PtIn5 (I4/mcm)

The starting structure is a guess, made by putting other elements into a known structure and scaling its cell.

Method
Structure relaxed by r2SCAN in our DFT code. Also run on that structure: the hybrid HISS (our DFT code). Relaxed separately: PBEsol (our DFT code) and the machine-learned potential PET-MAD-S 1.6.

Computing times, on virtual CPUs of a shared AMD EPYC server
Method | k-points | One run
r2SCAN (our DFT code) | 6×6×6 | 79 s on 1 CPU
r2SCAN (VASP) | 6×6×6 | not given
PBEsol (our DFT code) | 6×6×6 | 65 s on 1 CPU
r2SCAN+SOC (our DFT code) | 6×6×6 | 69 s on 4 CPUs
HSE06 (our DFT code) | 6×6×6 | 63 s on 12 CPUs
HISS (our DFT code) | 6×6×6 | 60 s on 12 CPUs
PET-MAD-S 1.6 | n/a | under 1 s on 1 CPU
One run is the wall time to compute the 12-atom cell from scratch, at fixed geometry with those k-points, plus any analysis of its bands, orbitals and charges, which differs between methods.

HISS tends to make a metal's bands too wide and its moments too large, so a GGA is often nearer to measurement. HISS is a doubly range-separated hybrid on PBE, with exact exchange only at middle range. The density of states is a broadened average over interpolated bands, and can be 20% or more from the value at the Fermi level itself.

Structure
Tetragonal, I4/mcm (No. 140), with a = 7.107 Å, c = 10.989 Å
In 4c (0, 0, 0), 16l (0.350, 0.150, 0.1426)
Pt 4a (0, 0, 1/4)

Stability
At 0 K, PBEsol finds no imaginary vibration at the zone centre.

Properties
Property | r2SCAN | PBEsol | PET-MAD-S 1.6 | HISS
Formation energy (eV/atom) | −0.269 | −0.208 | −0.270 | n/a
Volume per atom (Å³) | 23.13 | 22.62 | 23.11 | n/a
Bulk modulus (GPa) | n/a | 71 | 64 | n/a
Density of states within 0.4 eV of E_F (states/eV per atom) | 0.25 | 0.29 | n/a | 0.20
Highest phonon at Γ (cm⁻¹) | n/a | 179 | 183 | n/a

It has no band gap in r2SCAN, and the states at the Fermi level are mainly In p and In s. It has none in HSE06 or HISS either.